Relaxed point defects in Bi2InTaO7 (Imma)

Each is one defect in a periodic cell, named by the atoms that it adds and removes. Nearby atoms may have rearranged, and its site needn't be the most stable one. Unless it was free, the lattice is the bulk crystal's, which may come from another functional.

Ta in place of one O atom (Bi16In8O55Ta9, charge +4, atomic moments summing to 0.7 μB), loosely relaxed in r2SCAN:
88
Lattice="7.4866 7.5775 0 7.4866 -7.5775 0 0 0 -10.688" pbc="T T T"
Ta 11.22 -3.791 -10.675
Ta 11.193 3.771 -10.634
Bi 7.222 3.598 -10.548
O 3.602 1.931 -10.064
O 11.362 1.928 -10.006
O 1.894 -0.367 -9.466
O 5.275 -3.448 -9.372
O 13.019 -0.381 -9.443
O 5.224 4.072 -9.404
O 9.844 4.092 -9.367
O 9.864 -3.401 -9.333
O 10.106 -0.2 -9.154
O 7.423 1.355 -9.194
O 7.458 -1.814 -9.136
O 4.725 -0.238 -9.07
O 7.468 5.454 -8.767
Ta 7.47 7.297 -8.708
Bi 9.374 -5.285 -8.124
Bi 5.464 1.572 -8.06
Bi 9.429 1.6 -8.072
Bi 5.564 -5.345 -8.047
In 2.175 -1.986 -7.957
In 9.245 -1.804 -7.96
In 12.753 -2.029 -7.936
In 5.718 -1.807 -7.933
O 13.736 -0.253 -6.996
O 1.187 -0.21 -7.015
O 8.711 -3.609 -6.884
O 11.044 -1.995 -6.804
O 3.876 -1.888 -6.825
O 11.345 1.802 -6.775
O 5.891 -3.632 -6.695
O 6.019 -0.017 -6.681
O 8.912 -0.032 -6.723
O 3.519 1.873 -6.743
O 5.946 4.127 -6.481
O 8.993 4.181 -6.506
O 7.404 -5.624 -5.759
O 7.482 1.992 -5.625
Bi 3.821 -3.654 -5.426
Ta 7.447 -7.538 -5.345
Ta 7.494 -3.746 -5.337
O 7.437 -1.831 -5.316
Ta 7.488 0.084 -5.261
Bi 3.975 3.855 -5.323
Ta 7.536 3.881 -5.331
Bi 3.716 0.119 -5.179
Bi 11.18 0.12 -5.144
O 7.427 5.773 -4.602
O 1.587 0.385 -4.327
O 13.379 0.364 -4.235
O 8.937 -3.779 -4.035
O 5.968 -3.735 -4.011
O 8.995 0.135 -3.995
O 3.71 -1.94 -3.947
O 11.356 -1.948 -3.884
O 6.108 0.123 -3.873
O 5.989 3.626 -3.886
O 11.159 1.879 -3.756
O 8.802 3.609 -3.814
O 3.86 1.821 -3.714
In 9.437 -5.574 -2.854
In 5.546 -5.514 -2.822
In 9.344 1.826 -2.659
Bi 5.773 5.431 -2.665
Bi 9.542 -2.045 -2.567
Bi 5.505 -1.933 -2.583
In 5.665 1.852 -2.606
Bi 9.363 5.321 -2.564
O 7.514 -5.404 -1.927
O 7.524 1.86 -1.55
O 10.009 -3.976 -1.512
O 10.049 3.48 -1.466
O 7.521 -2.185 -1.442
O 5.329 -3.925 -1.268
O 2.301 0.502 -1.345
O 12.665 0.577 -1.318
O 9.817 0.307 -1.152
O 5.323 3.504 -1.224
O 7.578 5.137 -1.242
O 5.213 0.299 -1.085
Bi 7.494 -7.378 -0.942
O 3.671 -1.866 -0.577
O 11.311 -1.855 -0.583
Bi 7.575 -0.012 -0.177
Bi 7.231 -3.773 -0.054
Ta 3.614 0.007 -0.023
Ta 11.375 0.014 -0.022

Ta in place of one O atom (Bi16In8O55Ta9, charge +6, atomic moments summing to 0.6 μB), loosely relaxed in r2SCAN:
88
Lattice="7.4866 7.5775 0 7.4866 -7.5775 0 0 0 -10.688" pbc="T T T"
Bi 7.259 3.772 -10.656
O 3.776 1.891 -10.582
Bi 7.329 -3.683 -10.515
Bi 14.824 -0.123 -10.489
O 2.379 -0.271 -9.456
O 5.226 -0.146 -9.503
O 5.245 3.966 -9.511
O 9.894 -3.552 -9.411
O 5.245 -3.484 -9.367
O 12.729 -0.309 -9.363
O 9.92 0 -9.297
O 9.911 3.833 -9.313
O 7.342 -5.689 -8.954
O 7.459 -1.843 -9.012
O 7.464 1.86 -9.048
O 7.454 5.636 -9.009
In 9.365 -1.91 -8.151
Bi 12.853 1.893 -8.212
In 1.886 -1.878 -8.146
In 5.547 -1.743 -8.103
Bi 1.926 1.911 -8.141
In 5.537 5.537 -8.09
Bi 5.533 1.856 -7.992
Bi 9.244 1.837 -7.911
O 3.737 -1.911 -7.061
O 11.202 -1.872 -7.061
O 8.754 -3.804 -6.942
O 1.276 -0.013 -6.938
O 6.021 -0.081 -6.816
O 6.018 3.904 -6.788
O 8.947 -0.325 -6.718
O 8.943 4.176 -6.681
O 3.627 1.892 -6.51
O 5.996 -4.308 -6.441
O 13.495 0.509 -6.443
O 11.246 1.861 -6.183
O 7.596 1.9 -6.089
Bi 10.781 -0.363 -5.473
Bi 10.793 4.151 -5.489
Ta 7.656 -3.732 -5.406
Ta 0.172 -0.057 -5.411
Ta 7.394 0.057 -5.389
Ta 7.407 3.749 -5.4
O 7.309 -1.916 -5.08
Bi 3.794 0.178 -5.067
Bi 3.835 3.633 -5.076
Ta 12.885 1.889 -4.992
O 7.331 5.716 -5
O 9.071 -4.115 -4.206
O 1.582 0.394 -4.226
O 8.884 0.273 -4.117
O 6.011 0.36 -4.112
O 6.017 3.442 -4.106
O 8.887 3.512 -4.099
O 6.305 -4.279 -3.945
O 13.782 0.486 -3.939
O 3.771 -1.891 -3.794
O 11.286 -1.934 -3.762
O 3.783 1.906 -3.605
O 11.547 1.891 -3.542
Bi 5.762 -1.962 -2.693
In 9.355 1.89 -2.736
Bi 5.785 5.738 -2.703
In 9.238 -5.672 -2.631
In 5.661 1.903 -2.581
Bi 2.008 -1.996 -2.414
Bi 9.508 -1.842 -2.396
In 5.643 -5.69 -2.097
O 9.887 -3.952 -1.557
O 2.406 0.166 -1.585
O 7.483 1.887 -1.576
O 9.926 0.28 -1.467
O 9.931 3.506 -1.471
O 5.338 -0.026 -1.426
O 5.339 3.819 -1.416
O 7.557 -5.673 -1.342
O 5.407 -3.694 -1.305
O 12.873 -0.108 -1.304
O 7.53 -1.88 -1.188
O 7.542 5.654 -1.158
O 3.545 -1.937 -0.659
O 10.993 -1.859 -0.612
Ta 3.691 -0.012 -0.154
Ta 11.199 -3.788 -0.128
Bi 7.255 0.032 -0.009
Ta 11.202 -0.009 -0.035
O 11.686 1.898 0
Ta 11.194 3.798 -0.023

Ta in place of one O atom (Bi16In8O55Ta9, charge -2, atomic moments summing to 0.8 μB), loosely relaxed in r2SCAN:
88
Lattice="7.4866 7.5775 0 7.4866 -7.5775 0 0 0 -10.688" pbc="T T T"
Ta 6.109 -5.074 -10.687
Bi 8.112 -3.225 -10.684
Ta 11.312 -0.062 -10.667
Ta 3.735 0.064 -10.624
Ta 10.963 3.848 -10.598
Bi 0.222 -0.216 -10.441
O 4.012 1.934 -10.04
O 11.184 1.906 -10.013
O 5.226 -3.585 -9.551
O 7.548 1.779 -9.53
O 9.768 -0.152 -9.35
O 5.541 3.879 -9.409
O 10.444 -3.035 -9.325
O 12.439 -0.611 -9.29
O 5.063 -0.326 -9.256
O 2.198 -0.158 -9.272
O 9.738 4.055 -9.187
O 7.606 -1.957 -8.91
O 7.512 5.762 -8.922
Bi 8.956 -5.408 -8.373
Bi 5.489 1.835 -8.252
Bi 9.533 1.772 -8.151
In 5.693 -2 -8.094
Bi 6.071 -5.985 -7.991
In 1.84 -1.816 -7.874
In 9.463 -1.804 -7.902
In 5.632 5.505 -7.95
O 3.799 -2.006 -7.11
O 3.716 1.987 -6.979
O 11.285 -2.004 -6.85
O 8.826 -3.615 -6.738
O 13.786 -0.457 -6.672
O 6.206 -0.364 -6.701
O 9.007 -0.095 -6.684
O 11.191 1.97 -6.743
O 6.02 -3.502 -6.553
O 5.958 3.866 -6.587
O 8.799 4.136 -6.558
O 1.612 -0.356 -6.239
Bi 3.965 -3.669 -5.568
Bi 3.772 0.043 -5.518
Bi 3.867 3.754 -5.528
Ta 7.494 -0.062 -5.357
O 7.512 1.85 -5.445
O 7.409 -5.723 -5.271
Ta 7.551 -3.795 -5.276
Ta 7.502 3.763 -5.253
Bi 11.176 0.132 -5.227
Ta 7.464 7.5 -5.194
O 7.863 -1.908 -4.804
O 7.266 5.613 -4.575
O 3.584 -1.738 -4.228
O 11.192 -1.912 -4.096
O 5.957 -3.725 -3.967
O 6.03 -0.011 -3.987
O 9.118 0.143 -3.99
O 13.29 0.147 -3.989
O 5.808 3.511 -4.005
O 8.876 -4.031 -3.836
O 3.63 1.575 -3.794
O 11.198 1.903 -3.77
O 8.767 3.658 -3.772
O 1.13 0.037 -3.58
In 5.63 -5.612 -2.916
Bi 9.322 -1.898 -2.865
In 5.527 1.781 -2.767
Bi 5.617 5.496 -2.823
In 9.373 1.881 -2.716
Bi 1.835 -1.848 -2.646
Bi 5.367 -1.816 -2.628
In 1.829 1.834 -2.618
O 7.313 -1.549 -1.934
O 7.456 1.736 -1.718
O 7.353 -5.47 -1.614
O 7.46 5.577 -1.519
O 5.015 0.234 -1.376
O 10.17 -4.305 -1.288
O 4.886 -4.207 -1.349
O 9.751 0.225 -1.275
O 5.469 3.51 -1.347
O 9.644 3.422 -1.222
O 2.21 0.324 -1.145
O 12.758 0.746 -1
O 11.512 -1.838 -0.877
O 3.591 -1.873 -0.432
Bi 7.752 0.05 -0.223
Bi 7.417 3.634 -0.149
Ta 3.969 3.876 -0.052

Ta in place of one Bi atom (Bi15In8O56Ta9, charge +2), loosely relaxed in r2SCAN:
88
Lattice="7.4866 7.5775 0 7.4866 -7.5775 0 0 0 -10.688" pbc="T T T"
Ta 11.273 -3.731 -10.62
Ta 11.06 0.027 -10.65
O 3.797 1.925 -10.568
Bi 7.397 -0.222 -10.482
Ta 14.276 -0.309 -10.404
O 11.064 1.858 -9.96
O 7.552 -6.297 -9.838
O 9.779 -3.637 -9.398
O 12.563 -0.539 -9.39
O 9.701 -0.444 -9.426
O 5.346 -0.06 -9.381
O 9.592 4.007 -9.369
O 7.615 1.958 -9.35
O 5.157 4.004 -9.316
O 2.547 -0.106 -9.239
O 4.854 -3.591 -9.063
O 7.34 -1.884 -9.03
O 7.369 6.007 -8.997
In 1.858 -1.83 -8.067
Bi 1.75 1.624 -8.07
Bi 9.419 2.213 -8.074
In 9.249 -2.029 -8.04
In 5.513 -1.801 -7.98
Bi 5.646 -5.249 -7.869
Bi 5.723 1.907 -7.873
In 5.533 5.57 -7.882
O 3.669 -1.731 -6.956
O 3.638 1.792 -6.992
O 11.116 -1.926 -6.907
O 8.771 4.05 -6.876
O 1.239 -0.153 -6.796
O 6.132 -3.481 -6.725
O 8.738 -0.433 -6.739
O 11.43 1.992 -6.667
O 8.915 -3.623 -6.635
O 13.342 -0.333 -6.566
O 5.851 -0.104 -6.618
O 5.89 3.935 -6.559
O 7.44 1.89 -6.01
O 7.363 -5.671 -5.783
Bi 10.98 -3.798 -5.506
Bi 3.904 -0.042 -5.45
Bi 11.447 -0.103 -5.387
Ta 7.579 0.014 -5.373
Ta 7.531 3.778 -5.372
Ta 14.87 0.018 -5.338
Ta 7.473 -3.758 -5.241
Bi 11.252 3.671 -4.983
O 7.504 5.668 -4.879
O 7.298 -1.872 -4.771
O 9.078 3.443 -4.213
O 5.96 -4.053 -4.01
O 8.992 -3.892 -4.025
O 11.434 -2.057 -4.009
O 5.946 0.188 -4.01
O 13.367 0.194 -4.036
O 8.842 0.319 -4.025
O 1.305 0.222 -3.948
O 6.304 3.518 -3.853
O 3.728 -1.813 -3.794
O 3.804 1.978 -3.782
O 11.247 1.962 -3.605
Bi 5.764 -1.686 -2.809
In 2.001 1.95 -2.757
Bi 5.704 5.339 -2.774
Bi 1.818 -1.499 -2.674
In 9.309 1.901 -2.698
In 5.583 1.846 -2.637
In 13.126 1.811 -2.631
Bi 9.557 -1.94 -2.481
O 7.579 -5.505 -1.906
O 2.597 0.181 -1.564
O 7.473 1.961 -1.618
O 9.919 0.27 -1.457
O 5.143 3.642 -1.451
O 9.694 -3.947 -1.357
O 7.623 -2.025 -1.34
O 5.386 0.036 -1.33
O 9.72 3.477 -1.237
O 5.224 -4.194 -1.145
O 7.559 6.187 -1.061
O 12.847 0.343 -0.992
O 11.161 -1.889 -0.73
Bi 7.659 -4.053 -0.31
O 3.741 -1.925 -0.317
Bi 7.691 3.591 -0.162
Ta 3.831 0.014 -0.028
Ta 11.249 3.758 -0.021

Ta in place of one In atom (Bi16In7O56Ta9, charge +2), loosely relaxed in r2SCAN:
88
Lattice="7.4866 7.5775 0 7.4866 -7.5775 0 0 0 -10.688" pbc="T T T"
Ta 11.175 -3.8 -10.657
Ta 11.259 -0.027 -10.682
Bi 7.324 3.918 -10.505
Bi 7.437 -3.548 -10.407
O 11.233 1.905 -10.327
O 3.78 1.929 -9.92
O 5.291 -3.439 -9.478
O 9.737 -3.368 -9.503
O 7.523 -5.743 -9.414
O 12.801 -0.201 -9.406
O 5.274 4.025 -9.422
O 5.239 -0.175 -9.308
O 9.952 -0.207 -9.313
O 9.875 3.935 -9.302
O 2.433 -0.231 -9.217
O 7.442 1.948 -9.237
O 7.515 5.559 -9.041
O 7.469 -1.975 -8.917
Bi 5.465 1.77 -8.146
Bi 9.399 1.995 -8.076
In 5.569 -1.856 -7.992
In 9.359 -1.8 -8.016
Bi 1.858 1.556 -8.013
In 9.355 5.616 -8.004
In 5.652 5.691 -8.037
Bi 13.231 1.658 -7.941
O 11.247 -1.996 -7.106
O 3.706 -1.982 -6.956
O 1.311 -0.229 -6.802
O 11.301 1.912 -6.788
O 8.75 -0.188 -6.736
O 13.476 -0.197 -6.736
O 3.699 1.844 -6.657
O 8.833 3.878 -6.744
O 5.958 -3.505 -6.603
O 5.904 -0.215 -6.592
O 5.93 4.057 -6.577
O 8.97 -3.37 -6.54
O 7.442 -5.655 -6.124
Bi 11.268 -3.578 -5.619
O 7.454 1.887 -5.577
Bi 3.931 -3.682 -5.522
Ta 7.521 -3.805 -5.401
Ta 7.463 -0.038 -5.353
Ta 0.011 0.012 -5.322
Ta 7.448 3.783 -5.348
Bi 3.959 0.075 -5.17
Bi 11.386 0.168 -5.186
O 7.522 5.731 -4.899
O 7.432 -1.927 -4.677
O 13.413 0.379 -4.201
O 5.966 -4.017 -4.03
O 11.186 -1.858 -4.036
O 5.883 0.231 -4.029
O 1.323 0.482 -4.011
O 8.725 -4.306 -3.934
O 3.81 -1.985 -3.938
O 8.844 0.153 -3.913
O 5.995 3.624 -3.934
O 8.827 3.665 -3.893
O 11.188 1.796 -3.703
O 3.65 1.736 -3.521
Bi 5.723 -2.167 -2.783
Ta 9.37 -5.665 -2.688
Bi 9.358 -1.615 -2.676
In 5.634 1.88 -2.677
In 9.354 1.911 -2.684
In 13.079 1.905 -2.686
Bi 5.532 5.363 -2.588
Bi 9.381 5.386 -2.648
O 7.582 -5.841 -1.84
O 7.522 1.757 -1.674
O 9.925 0.166 -1.454
O 9.98 -4.289 -1.426
O 5.227 -3.958 -1.407
O 9.887 3.625 -1.446
O 7.453 5.6 -1.438
O 7.532 -1.826 -1.282
O 12.826 0.313 -1.28
O 2.413 0.509 -1.32
O 5.253 3.55 -1.33
O 5.29 0.352 -1.156
O 11.321 -1.915 -0.619
O 3.646 -1.842 -0.486
Bi 14.792 0.134 -0.242
Bi 7.304 0.156 -0.154
Ta 3.8 -3.786 -0.006
Ta 3.724 0.009 -0.009

Bi in place of one O atom (Bi17In8O55Ta8, charge +1), loosely relaxed in r2SCAN:
88
Lattice="7.4866 7.5775 0 7.4866 -7.5775 0 0 0 -10.688" pbc="T T T"
Ta 11.355 0.049 -10.671
Ta 3.618 0.05 -10.672
Bi 7.453 -0.039 -10.53
Bi 7.49 3.779 -10.287
O 11.312 1.943 -10.058
O 3.666 1.939 -10.044
O 5.279 4.03 -9.452
O 5.191 -0.135 -9.363
O 9.711 4.036 -9.445
O 5.055 -3.35 -9.274
O 2.316 -0.437 -9.334
O 12.682 -0.43 -9.34
O 9.813 -0.136 -9.346
Bi 7.487 -7.485 -9.208
O 9.941 -3.357 -9.25
O 7.489 -1.735 -8.991
O 7.486 1.647 -8.921
O 7.489 5.435 -8.745
Bi 5.631 -5.179 -8.17
Bi 9.334 -5.178 -8.153
Bi 5.464 1.702 -8.026
Bi 9.512 1.693 -8.028
In 5.67 -1.751 -7.924
In 9.307 -1.747 -7.925
In 5.464 5.519 -7.912
In 9.511 5.519 -7.907
O 3.837 -1.872 -6.881
O 11.142 -1.869 -6.878
O 6.068 -3.582 -6.811
O 8.897 -3.574 -6.809
O 6.026 0.027 -6.695
O 8.943 0.026 -6.691
O 3.478 1.834 -6.717
O 11.488 1.822 -6.71
O 5.989 3.912 -6.571
O 8.977 3.914 -6.57
O 1.458 -0.49 -6.526
O 13.521 -0.493 -6.526
O 7.492 -5.705 -5.995
Ta 7.486 -3.84 -5.352
Bi 3.41 -0.03 -5.357
Bi 11.566 -0.03 -5.357
Ta 7.488 -7.558 -5.296
Bi 3.783 -3.83 -5.299
O 7.48 -1.907 -5.304
Ta 7.483 0.013 -5.301
O 7.481 1.934 -5.347
Bi 3.723 3.753 -5.292
Ta 7.487 3.853 -5.339
O 7.491 5.691 -4.546
O 5.958 -3.925 -4.152
O 9.005 -3.92 -4.145
O 1.48 0.43 -4.046
O 13.499 0.432 -4.047
O 3.623 -1.977 -3.935
O 11.335 -1.978 -3.924
O 6.061 0.014 -3.904
O 8.898 0.013 -3.898
O 6.031 3.601 -3.903
O 8.922 3.593 -3.895
O 3.854 1.953 -3.792
O 11.116 1.955 -3.791
In 5.435 -5.486 -2.762
In 9.536 -5.481 -2.763
In 5.701 1.813 -2.7
In 9.271 1.812 -2.696
Bi 5.621 5.266 -2.631
Bi 9.339 5.268 -2.642
Bi 5.497 -1.649 -2.542
Bi 9.468 -1.646 -2.536
O 7.486 -5.362 -1.993
O 7.484 1.828 -1.585
O 7.478 -1.758 -1.463
O 4.975 3.473 -1.469
O 9.992 3.478 -1.468
Bi 7.487 -7.526 -1.431
O 5.103 0.21 -1.341
O 9.891 0.211 -1.349
O 2.285 0.528 -1.282
O 12.703 0.519 -1.28
O 5.311 -4.024 -1.197
O 9.66 -4.026 -1.185
O 7.48 5.214 -1.164
O 3.687 -1.857 -0.603
O 11.289 -1.861 -0.591
Bi 7.476 -3.92 -0.27
Ta 3.735 -3.739 -0.011
Ta 11.235 -3.745 -0.005

Bi in place of one O atom (Bi17In8O55Ta8, charge +3), relaxed in r2SCAN:
88
Lattice="7.4866 7.5775 0 7.4866 -7.5775 0 0 0 -10.688" pbc="T T T"
Ta 3.68 -0.022 -10.592
Bi 7.669 3.914 -10.465
Bi 7.499 0.125 -10.429
O 3.693 1.88 -10.048
O 11.337 1.857 -10.047
O 5.316 -0.232 -9.508
O 9.707 -0.216 -9.453
O 5.223 -3.362 -9.393
O 9.771 -3.274 -9.422
Bi 7.544 -3.808 -9.331
O 12.524 -0.414 -9.262
O 9.788 3.924 -9.339
O 5.126 3.973 -9.35
O 2.445 -0.366 -9.149
O 7.508 2.206 -8.986
O 7.529 5.486 -8.944
O 7.52 -1.759 -8.821
Bi 13.123 1.389 -8.152
Bi 5.431 2.119 -8.142
In 5.527 -1.763 -7.974
Bi 9.486 2.049 -8.025
In 9.551 -1.732 -7.913
In 5.667 5.55 -7.918
In 9.344 5.53 -7.877
Bi 1.759 1.43 -7.843
O 13.862 -0.216 -6.98
O 3.74 -1.937 -6.911
O 11.354 -1.739 -6.839
O 11.579 1.724 -6.808
O 3.493 1.856 -6.781
O 8.996 -3.429 -6.675
O 5.973 3.736 -6.714
O 6.112 -3.419 -6.64
O 1.634 -0.296 -6.591
O 5.957 -0.198 -6.564
O 8.927 -0.117 -6.614
O 8.93 3.74 -6.648
O 7.687 -5.739 -6.043
Bi 4.204 -3.862 -5.355
Ta 7.597 -3.805 -5.389
Bi 3.754 -0.181 -5.429
Ta 7.446 -0.097 -5.334
Bi 11.097 -0.033 -5.287
Ta 14.948 -0.009 -5.278
O 7.458 1.827 -5.322
Ta 7.429 3.739 -5.322
O 7.387 5.667 -5.298
Bi 11.032 -3.9 -5.212
O 7.58 -1.956 -4.679
O 13.338 0.173 -4.258
O 6.073 -4.32 -4.164
O 9.023 -4.25 -4.08
O 3.803 -2.01 -4.008
O 1.411 -0.014 -3.977
O 5.896 3.726 -3.986
O 11.138 -1.91 -3.865
O 6.051 0.106 -3.87
O 8.958 0.166 -3.92
O 3.848 1.859 -3.848
O 11.052 1.973 -3.807
O 8.656 3.806 -3.765
In 2.074 1.642 -2.778
In 12.866 1.691 -2.809
In 5.674 1.938 -2.704
In 9.228 1.991 -2.685
Bi 9.341 -1.475 -2.6
Bi 5.464 5.409 -2.555
Bi 9.469 5.477 -2.57
Bi 5.501 -1.464 -2.518
O 7.456 -5.993 -2.036
Bi 7.485 -3.815 -1.574
O 7.442 1.782 -1.557
O 4.809 0.33 -1.512
O 9.974 0.331 -1.463
O 5.173 -4.291 -1.35
O 5.06 3.572 -1.401
O 9.731 -4.356 -1.283
O 7.401 -1.36 -1.253
O 9.807 3.576 -1.288
O 7.51 5.831 -1.309
O 12.792 0.224 -1.239
O 2.104 0.229 -1.135
O 11.196 -1.912 -0.667
O 3.764 -1.915 -0.554
Bi 7.46 -7.437 -0.386
Ta 3.88 -3.833 -0.013
Ta 11.105 -3.83 -0.025
Ta 11.224 -0.037 0

Bi in place of one O atom (Bi17In8O55Ta8, charge +5), loosely relaxed in r2SCAN:
88
Lattice="7.4866 7.5775 0 7.4866 -7.5775 0 0 0 -10.688" pbc="T T T"
Bi 7.549 0.087 -10.675
Ta 3.609 0.009 -10.601
Ta 11.367 0.009 -10.604
Bi 7.485 3.864 -10.508
O 3.642 1.933 -10.017
O 11.327 1.93 -10.017
O 5.382 3.926 -9.528
O 9.594 3.927 -9.523
O 5.237 -0.131 -9.407
O 9.714 -0.126 -9.414
O 2.308 -0.464 -9.265
O 12.64 -0.471 -9.259
O 7.494 1.915 -9.298
O 4.794 -3.3 -9.166
O 10.188 -3.297 -9.161
O 7.49 -1.925 -9.154
O 7.483 5.472 -8.693
Bi 5.518 -5.06 -8.216
Bi 9.462 -5.062 -8.218
Bi 7.487 7.505 -8.209
Bi 5.503 1.785 -8.14
Bi 9.472 1.804 -8.122
In 5.705 -1.73 -7.979
In 9.269 -1.73 -7.972
In 5.342 5.345 -7.964
In 9.63 5.352 -7.965
O 3.864 -1.822 -6.871
O 11.108 -1.82 -6.871
O 3.489 1.964 -6.916
O 11.492 1.966 -6.912
O 6.099 -3.566 -6.806
O 8.863 -3.568 -6.813
O 6.055 0.023 -6.718
O 8.911 0.026 -6.72
O 8.936 3.805 -6.653
O 1.362 -0.582 -6.56
O 13.608 -0.58 -6.558
O 6.019 3.807 -6.64
O 7.489 -5.796 -5.853
Bi 3.547 -0.103 -5.477
Bi 11.44 -0.103 -5.479
Ta 7.486 3.782 -5.357
Ta 7.492 -3.859 -5.332
Ta 7.486 -0.027 -5.319
O 7.487 -1.93 -5.155
O 7.484 1.907 -5.209
Bi 3.716 3.676 -5.205
Bi 11.292 3.681 -5.204
Ta 7.489 7.567 -5.072
O 7.485 5.623 -4.462
O 5.948 -4.025 -4.144
O 9.022 -4.022 -4.136
O 3.684 -1.842 -4.019
O 11.297 -1.841 -4.022
O 1.545 0.206 -3.973
O 13.434 0.208 -3.971
O 5.938 3.644 -3.975
O 9.026 3.643 -3.975
O 6.03 0.03 -3.93
O 8.939 0.027 -3.928
O 3.811 1.926 -3.789
O 11.164 1.927 -3.785
Bi 5.649 5.46 -2.757
Bi 9.326 5.455 -2.76
In 5.687 1.844 -2.743
In 9.286 1.844 -2.75
In 2.01 1.976 -2.728
In 12.965 1.979 -2.728
Bi 5.439 -1.587 -2.578
Bi 9.529 -1.604 -2.593
O 7.486 -5.612 -1.965
O 7.489 1.85 -1.609
O 5.089 3.514 -1.473
O 9.886 3.511 -1.475
O 7.49 -1.923 -1.429
O 5.024 0.241 -1.388
O 9.898 0.228 -1.367
O 7.488 5.896 -1.313
O 2.184 0.447 -1.209
O 12.772 0.446 -1.214
O 5.343 -4.052 -1.146
O 9.63 -4.054 -1.146
Bi 7.493 -7.279 -0.592
O 3.691 -1.873 -0.589
O 11.276 -1.871 -0.598
Bi 7.484 -3.668 -0.279
Ta 3.796 3.812 -0.116
Ta 11.176 3.81 -0.114

Bi in place of one O atom (Bi17In8O55Ta8, charge -1), loosely relaxed in r2SCAN:
88
Lattice="7.4866 7.5775 0 7.4866 -7.5775 0 0 0 -10.688" pbc="T T T"
Bi 7.485 -3.533 -10.466
O 3.761 2.004 -10.361
O 11.217 2.003 -10.369
Bi 7.488 3.921 -10.234
O 5.227 -3.182 -9.613
O 9.745 -3.185 -9.612
O 5.186 4.173 -9.509
O 9.787 4.168 -9.507
O 5.277 -0.031 -9.384
O 9.698 -0.028 -9.381
O 2.6 -0.427 -9.299
O 12.373 -0.425 -9.297
O 7.487 -1.824 -9.011
O 7.489 1.742 -8.881
O 7.487 5.548 -8.834
Bi 7.491 -6.764 -8.616
Bi 5.123 -5.076 -8.193
Bi 9.845 -5.077 -8.192
In 1.959 -1.961 -7.962
In 13.015 -1.963 -7.961
In 5.619 -1.741 -8.004
In 9.355 -1.741 -8.005
Bi 5.539 1.66 -7.939
Bi 9.434 1.661 -7.931
O 6.092 -3.598 -6.907
O 8.869 -3.597 -6.911
O 3.821 -1.836 -6.939
O 11.152 -1.843 -6.94
O 6.063 -0.062 -6.731
O 8.92 -0.066 -6.724
O 6.03 3.961 -6.654
O 8.934 3.966 -6.66
O 3.503 1.564 -6.481
O 11.479 1.567 -6.476
O 1.464 -0.599 -6.378
O 13.507 -0.601 -6.378
O 7.486 -5.788 -5.767
O 7.49 1.905 -5.586
Ta 7.488 -3.874 -5.486
Bi 3.432 -0.251 -5.356
Bi 11.535 -0.254 -5.358
Ta 7.489 3.803 -5.424
O 7.481 -1.936 -5.181
Ta 7.486 -0.03 -5.234
Bi 3.773 3.558 -5.132
Bi 11.224 3.558 -5.131
Ta 7.484 7.539 -5.138
O 7.485 5.588 -4.466
O 5.957 -4.015 -4.232
O 9.005 -4.008 -4.226
O 6.046 0.104 -3.963
O 8.924 0.101 -3.959
O 5.982 3.535 -3.993
O 8.979 3.536 -3.988
O 1.454 0.261 -3.889
O 13.513 0.26 -3.891
O 3.713 -2.227 -3.787
O 11.263 -2.227 -3.791
O 3.782 1.947 -3.648
O 11.189 1.949 -3.645
In 5.589 -5.543 -2.735
In 9.382 -5.54 -2.738
In 5.667 1.809 -2.687
In 9.304 1.809 -2.688
Bi 5.714 5.357 -2.688
Bi 9.258 5.354 -2.688
Bi 5.516 -1.827 -2.537
Bi 9.46 -1.831 -2.536
O 7.486 -5.434 -1.815
O 7.486 1.79 -1.643
O 5.152 3.551 -1.489
O 9.819 3.551 -1.488
O 5.204 -3.881 -1.441
O 9.77 -3.883 -1.44
O 5.262 0.156 -1.335
O 9.709 0.159 -1.331
O 7.489 -1.868 -1.19
O 2.271 0.52 -1.243
O 12.708 0.51 -1.244
O 7.486 5.242 -1.194
O 3.671 -1.799 -0.863
O 11.299 -1.799 -0.863
Bi 7.49 -7.362 -0.808
Ta 3.691 -3.702 -0.172
Ta 11.282 -3.703 -0.171
Ta 3.687 0.047 -0.045
Ta 11.288 0.047 -0.045
Bi 7.492 0.149 -0.043
